Computed properties of SrMgOTe (P63mc)

SrMgOTe was modelled from SrZnOTe (P63mc; itself a constructed crystal) by replacing Zn by Mg.

We optimised the atoms and lattice with plane-wave r2SCAN in our DFT code, keeping the symmetry. For comparison we relaxed it with the hybrid HSE06 (our DFT code) and PBEsol (our DFT code).

Computing times, on virtual CPUs of a shared AMD EPYC server
Method | k-points | One run
r2SCAN (our DFT code) | 7×7×2 | 37 s on 1 CPU
PBEsol (our DFT code) | 7×7×2 | 24 s on 1 CPU
r2SCAN+D3(BJ)-ATM (our DFT code) | 7×7×2 | 16 s on 1 CPU
HSE06 (our DFT code) | 5×5×2 | 37 s on 2 CPUs
HISS (our DFT code) | 5×5×2 | 41 s on 2 CPUs
One run is the wall time to compute the 8-atom cell from scratch, at fixed geometry with those k-points, plus any analysis of its bands, orbitals and charges, which differs between methods. Semilocal runs correct the energies, forces and stresses of HSE06 (our DFT code) and HISS (our DFT code) for a coarse k-mesh, and a single run's time leaves them out.

Spin-orbit coupling is left out of the properties listed below, though the crystal holds Te. The HSE06 k-mesh is coarse, which can put its gap about 0.05 eV off.

data_SrMgOTe
_symmetry_space_group_name_H-M 'P63mc'
_symmetry_Int_Tables_number 186
_cell_length_a 4.251
_cell_length_b 4.251
_cell_length_c 12.662
_cell_angle_alpha 90
_cell_angle_beta 90
_cell_angle_gamma 120
loop_
_atom_site_label
_atom_site_fract_x
_atom_site_fract_y
_atom_site_fract_z
O1 0 0 0.0471
Mg1 0 0 0.1964
Sr1 0.6667 0.3333 0.4938
Te1 0.3333 0.6667 0.295

Sr has 3 O at 2.55 Å; Mg has 1 O at 1.89 and 3 Te at 2.75 Å.

Property | Method and value
Band gap (eV) | r2SCAN gives 2.85, HSE06 gives 3.09, PBEsol gives 2.13
Formation energy (eV/atom) | r2SCAN gives −2.122, HSE06 gives −2.007, PBEsol gives −1.910
Volume per atom (Å³) | r2SCAN gives 24.77, HSE06 gives 24.74, PBEsol gives 24.15
Mean static permittivity | r2SCAN gives 9.6, PBEsol gives 10.3
Bulk modulus (GPa) | HSE06 gives 47, PBEsol gives 48
Harmonic-mean electron mass (m_e) | r2SCAN gives 0.306, HSE06 gives 0.288, PBEsol gives 0.267

In r2SCAN the gap is direct; the valence edge is mainly Te p. Local-orbital PBEsol in the program CP2K has no result, as it failed a test of convergence.

At 0 K, r2SCAN finds no imaginary vibration at the zone centre.